Relaxed crystal structures

Li4CeTl3 (Im-3m), relaxed in PBE:
{"group": "Im-3m", "cell": {"a": 7.123}, "sites": [["Ce", "2a", 0, 0, 0], ["Tl", "6b", 0, 0.5, 0.5], ["Li", "8c", 0.25, 0.25, 0.25]]}

LiCeMg4 (F-43m), relaxed in PBE:
{"group": "F-43m", "cell": {"a": 8.538}, "sites": [["Ce", "4a", 0, 0, 0], ["Li", "4c", 0.25, 0.25, 0.25], ["Mg", "16e", 0.6251, 0.6251, 0.6251]]}

CePd6Bi (Fm-3m), relaxed in PBE:
{"group": "Fm-3m", "cell": {"a": 8.307}, "sites": [["Ce", "4a", 0, 0, 0], ["Bi", "4b", 0.5, 0.5, 0.5], ["Pd", "24d", 0, 0.25, 0.25]]}
